Relaxed structures: R-3m AgScO2(0001) on R-3c LaAlO3(01-12)

10 cells of AgScO2(0001) on 3 of LaAlO3(01-12), with [1-100] along [2-1-10]; the film is strained by +0.1% and −3.5% in the plane and +0.9% along its normal. The learned potential PET-MAD placed the film on the substrate, for up to three pairs of terminations. DFT then relaxed up to 6 Å on each side of the interface, with the rest of the substrate held and the rest of the film rigid, and the same atoms of each slab alone.

The interface (30 Ag, 30 Al, 30 La, 150 O and 30 Sc atoms), relaxed in r2SCAN+rVV10:
270
Lattice="0 5.3496 0 -16.0182 0 0 0 0 50.4" pbc="T T F"
O -10.711 0.325 6.593
O -5.372 0.325 6.593
O -0.032 0.325 6.593
La -10.712 2.429 6.865
La -5.372 2.429 6.865
La -0.033 2.429 6.865
O -14.746 3.896 8.385
O -12.052 3.921 8.376
O -9.407 3.896 8.385
O -6.712 3.921 8.376
O -4.068 3.896 8.385
O -1.373 3.921 8.376
Al -10.719 5.266 8.385
Al -5.38 5.266 8.385
Al -0.04 5.266 8.385
O -14.702 1.389 8.626
O -12.043 1.41 8.629
O -9.363 1.389 8.626
O -6.704 1.41 8.629
O -4.023 1.389 8.626
O -1.364 1.41 8.629
Al -13.384 2.71 8.71
Al -8.045 2.71 8.71
Al -2.705 2.71 8.71
La -13.395 0.03 10.325
La -8.055 0.03 10.325
La -2.716 0.03 10.325
La -10.723 2.684 10.45
La -5.383 2.684 10.45
La -0.044 2.684 10.45
O -10.71 5.194 10.357
O -5.37 5.194 10.357
O -0.031 5.194 10.357
O -13.377 2.849 10.478
O -8.037 2.849 10.478
O -2.698 2.849 10.478
O -12.12 1.262 12.198
O -6.78 1.262 12.198
O -1.441 1.262 12.198
O -14.789 1.413 12.198
O -9.45 1.413 12.198
O -4.111 1.413 12.198
Al -10.709 0 12.304
Al -5.37 0 12.304
Al -0.03 0 12.304
Al -13.379 2.675 12.304
Al -8.04 2.675 12.304
Al -2.7 2.675 12.304
O -11.969 3.937 12.411
O -6.629 3.937 12.411
O -1.29 3.937 12.411
O -14.639 4.087 12.411
O -9.299 4.087 12.411
O -3.96 4.087 12.411
La -13.374 0 14.194
La -8.035 0 14.194
La -2.695 0 14.194
O -10.704 0.15 14.194
O -5.365 0.15 14.194
O -0.025 0.15 14.194
O -13.374 2.524 14.194
O -8.035 2.524 14.194
O -2.695 2.524 14.194
La -10.704 2.675 14.194
La -5.365 2.675 14.194
La -0.025 2.675 14.194
O -14.779 3.937 15.977
O -9.44 3.937 15.977
O -4.1 3.937 15.977
O -12.109 4.087 15.977
O -6.77 4.087 15.977
O -1.431 4.087 15.977
Al -10.699 0 16.083
Al -5.36 0 16.083
Al -0.02 0 16.083
Al -13.369 2.675 16.083
Al -8.03 2.675 16.083
Al -2.69 2.675 16.083
O -14.628 1.262 16.19
O -9.289 1.262 16.19
O -3.95 1.262 16.19
O -11.959 1.413 16.19
O -6.619 1.413 16.19
O -1.28 1.413 16.19
La -13.364 0 17.973
La -8.024 0 17.973
La -2.685 0 17.973
La -10.694 2.675 17.973
La -5.355 2.675 17.973
La -0.015 2.675 17.973
O -13.364 2.825 17.973
O -8.024 2.825 17.973
O -2.685 2.825 17.973
O -10.694 5.199 17.973
O -5.355 5.199 17.973
O -0.015 5.199 17.973
O -12.099 1.262 19.756
O -6.76 1.262 19.756
O -1.42 1.262 19.756
O -14.769 1.413 19.756
O -9.43 1.413 19.756
O -4.09 1.413 19.756
Al -8.008 2.679 19.849
Al -2.68 2.676 19.826
Al -16.012 0.003 19.869
Al -10.69 0.01 19.882
Al -5.366 0 19.866
Al -13.37 2.678 19.85
O -11.957 3.944 20.001
O -6.61 3.944 19.953
O -1.263 3.952 19.98
O -14.614 4.098 19.963
O -9.277 4.092 20.006
O -3.954 4.096 19.975
O -2.683 2.476 21.626
O -13.443 2.527 21.731
O -7.931 2.536 21.727
La -13.344 0.001 21.825
La -8.019 0.006 21.827
O -15.942 0.163 21.819
O -10.69 0.17 21.798
O -5.426 0.155 21.817
La -10.676 2.713 21.777
La -5.328 2.657 21.76
La -0.015 2.663 21.766
La -2.674 5.345 21.754
Al -2.672 2.662 23.371
O -4.002 3.924 23.385
O -1.396 3.977 23.365
Al -13.378 2.692 23.512
Al -7.981 2.694 23.508
O -12.06 4.035 23.55
O -9.354 3.984 23.544
O -14.686 4.004 23.641
O -6.735 4.062 23.647
Al -10.685 0.129 23.719
O -9.31 1.437 23.692
O -3.95 1.372 23.685
O -1.333 1.431 23.678
O -11.985 1.505 23.699
Al -5.256 5.274 23.721
Al -0.094 5.273 23.719
O -14.639 1.392 24.026
O -6.653 1.454 24.001
La -10.689 3.085 25.52
O -4.97 5.131 25.518
O -0.392 5.125 25.515
O -10.682 5.289 25.515
Ag -2.679 4.807 25.62
Ag -13.115 1.098 25.788
Ag -8.258 1.109 25.775
La -4.902 2.075 25.843
Ag -14.234 4.026 25.817
Ag -7.142 4.032 25.816
La -0.437 2.06 25.867
O -2.637 1.084 27.619
O -15.47 1.137 27.822
O -12.307 1.125 27.781
O -9 1.12 27.788
O -5.84 1.144 27.822
O -10.654 3.629 27.83
O -4.275 3.573 27.825
O -1.012 3.571 27.835
O -13.874 3.708 27.846
O -7.432 3.709 27.85
Sc -10.655 0.175 28.638
Sc -4.238 0.101 28.726
Sc -1.052 0.097 28.739
Sc -13.863 0.184 28.833
Sc -7.442 0.186 28.837
Sc -2.645 2.785 28.879
Sc -12.248 2.85 28.957
Sc -9.059 2.851 28.955
Sc -15.485 2.822 29.053
Sc -5.82 2.824 29.053
O -2.647 4.632 29.846
O -13.845 1.949 29.947
O -10.654 1.896 29.902
O -4.208 1.857 29.925
O -1.08 1.857 29.927
O -7.461 1.952 29.947
O -15.481 4.685 29.904
O -12.24 4.689 29.878
O -9.068 4.689 29.879
O -5.821 4.688 29.903
Ag -13.857 1.946 31.977
Ag -10.653 1.946 31.977
Ag -7.45 1.946 31.977
Ag -4.246 1.946 31.977
Ag -1.042 1.946 31.977
Ag -15.459 4.621 31.977
Ag -12.255 4.621 31.977
Ag -9.052 4.621 31.977
Ag -5.848 4.621 31.977
Ag -2.644 4.621 31.977
O -13.857 1.934 34.048
O -10.654 1.934 34.048
O -7.45 1.934 34.048
O -4.247 1.934 34.048
O -1.043 1.934 34.048
O -15.459 4.609 34.048
O -12.256 4.609 34.048
O -9.052 4.609 34.048
O -5.848 4.609 34.048
O -2.645 4.609 34.048
Sc -15.459 1.055 35.099
Sc -12.256 1.055 35.099
Sc -9.052 1.055 35.099
Sc -5.848 1.055 35.099
Sc -2.645 1.055 35.099
Sc -13.857 3.73 35.099
Sc -10.654 3.73 35.099
Sc -7.45 3.73 35.099
Sc -4.247 3.73 35.099
Sc -1.043 3.73 35.099
O -13.857 0.176 36.15
O -10.654 0.176 36.15
O -7.45 0.176 36.15
O -4.247 0.176 36.15
O -1.043 0.176 36.15
O -15.459 2.851 36.15
O -12.256 2.851 36.15
O -9.052 2.851 36.15
O -5.848 2.851 36.15
O -2.645 2.851 36.15
Ag -13.857 0.163 38.222
Ag -10.653 0.163 38.222
Ag -7.45 0.163 38.222
Ag -4.246 0.163 38.222
Ag -1.042 0.163 38.222
Ag -15.459 2.838 38.222
Ag -12.255 2.838 38.222
Ag -9.052 2.838 38.222
Ag -5.848 2.838 38.222
Ag -2.644 2.838 38.222
O -13.858 0.131 40.287
O -10.655 0.131 40.287
O -7.451 0.131 40.287
O -4.247 0.131 40.287
O -1.044 0.131 40.287
O -15.46 2.863 40.275
O -12.257 2.863 40.275
O -9.053 2.863 40.275
O -5.849 2.863 40.275
O -2.646 2.863 40.275
Sc -13.86 1.942 41.273
Sc -10.656 1.942 41.273
Sc -7.453 1.942 41.273
Sc -4.249 1.942 41.273
Sc -1.045 1.942 41.273
Sc -15.461 4.649 41.382
Sc -12.258 4.649 41.382
Sc -9.054 4.649 41.382
Sc -5.85 4.649 41.382
Sc -2.647 4.649 41.382
O -15.46 1.092 42.343
O -12.257 1.092 42.343
O -9.053 1.092 42.343
O -5.849 1.092 42.343
O -2.646 1.092 42.343
O -13.859 3.734 42.417
O -10.655 3.734 42.417
O -7.451 3.734 42.417
O -4.248 3.734 42.417
O -1.044 3.734 42.417
Ag -15.462 2.776 43.857
Ag -12.259 2.776 43.857
Ag -9.055 2.776 43.857
Ag -5.851 2.776 43.857
Ag -2.648 2.776 43.857

The strained slab of R-3m AgScO2(0001) alone (30 Ag, 60 O and 30 Sc atoms), relaxed in r2SCAN+rVV10:
120
Lattice="0 5.3496 0 -16.0182 0 0 0 0 30.72" pbc="T T F"
Ag -15.454 4.725 6.58
Ag -12.25 4.726 6.58
Ag -9.047 4.725 6.58
Ag -5.842 4.725 6.58
Ag -2.64 4.725 6.58
O -13.852 3.752 8.008
O -10.648 3.752 8.008
O -7.444 3.752 8.008
O -4.241 3.752 8.008
O -1.037 3.752 8.008
O -15.453 1.027 8.106
O -12.25 1.027 8.106
O -9.046 1.027 8.106
O -5.842 1.027 8.106
O -2.639 1.027 8.106
Sc -15.454 2.825 9.051
Sc -12.25 2.825 9.051
Sc -9.046 2.825 9.051
Sc -5.843 2.825 9.051
Sc -2.639 2.825 9.051
Sc -13.852 0.186 9.204
Sc -10.648 0.186 9.204
Sc -7.444 0.186 9.203
Sc -4.241 0.186 9.204
Sc -1.037 0.186 9.203
O -13.852 2.005 10.158
O -10.648 2.005 10.158
O -7.444 2.005 10.158
O -4.241 2.005 10.158
O -1.037 2.005 10.158
O -15.454 4.605 10.176
O -12.25 4.605 10.177
O -9.046 4.605 10.177
O -5.843 4.605 10.177
O -2.639 4.605 10.177
Ag -13.853 1.958 12.239
Ag -10.649 1.958 12.239
Ag -7.445 1.958 12.239
Ag -4.242 1.958 12.239
Ag -1.038 1.958 12.239
Ag -15.455 4.633 12.239
Ag -12.251 4.633 12.239
Ag -9.047 4.633 12.239
Ag -5.844 4.633 12.239
Ag -2.64 4.633 12.239
O -13.853 1.946 14.31
O -10.65 1.946 14.31
O -7.446 1.946 14.31
O -4.242 1.946 14.31
O -1.039 1.946 14.31
O -15.455 4.62 14.31
O -12.251 4.62 14.31
O -9.048 4.62 14.31
O -5.844 4.62 14.31
O -2.64 4.62 14.31
Sc -15.455 1.067 15.361
Sc -12.251 1.067 15.361
Sc -9.048 1.067 15.361
Sc -5.844 1.067 15.361
Sc -2.64 1.067 15.361
Sc -13.853 3.742 15.361
Sc -10.65 3.742 15.361
Sc -7.446 3.742 15.361
Sc -4.242 3.742 15.361
Sc -1.039 3.742 15.361
O -13.853 0.188 16.412
O -10.65 0.188 16.412
O -7.446 0.188 16.412
O -4.242 0.188 16.412
O -1.039 0.188 16.412
O -15.455 2.863 16.412
O -12.251 2.863 16.412
O -9.048 2.863 16.412
O -5.844 2.863 16.412
O -2.64 2.863 16.412
Ag -13.853 0.175 18.483
Ag -10.649 0.175 18.483
Ag -7.445 0.175 18.483
Ag -4.242 0.175 18.483
Ag -1.038 0.175 18.483
Ag -15.455 2.85 18.483
Ag -12.251 2.85 18.483
Ag -9.047 2.85 18.483
Ag -5.844 2.85 18.483
Ag -2.64 2.85 18.483
O -13.854 0.143 20.549
O -10.65 0.143 20.549
O -7.447 0.143 20.549
O -4.243 0.143 20.549
O -1.04 0.143 20.549
O -15.456 2.875 20.537
O -12.253 2.875 20.537
O -9.049 2.875 20.537
O -5.845 2.875 20.537
O -2.642 2.875 20.537
Sc -13.856 1.953 21.535
Sc -10.652 1.953 21.535
Sc -7.449 1.953 21.535
Sc -4.245 1.953 21.535
Sc -1.041 1.953 21.535
Sc -15.457 4.661 21.644
Sc -12.253 4.661 21.644
Sc -9.05 4.661 21.644
Sc -5.846 4.661 21.644
Sc -2.642 4.661 21.644
O -15.456 1.104 22.605
O -12.252 1.104 22.605
O -9.049 1.104 22.605
O -5.845 1.104 22.605
O -2.642 1.104 22.605
O -13.854 3.746 22.679
O -10.651 3.746 22.679
O -7.447 3.746 22.679
O -4.244 3.746 22.679
O -1.04 3.746 22.679
Ag -15.458 2.788 24.118
Ag -12.255 2.788 24.118
Ag -9.051 2.788 24.118
Ag -5.847 2.788 24.118
Ag -2.644 2.788 24.118
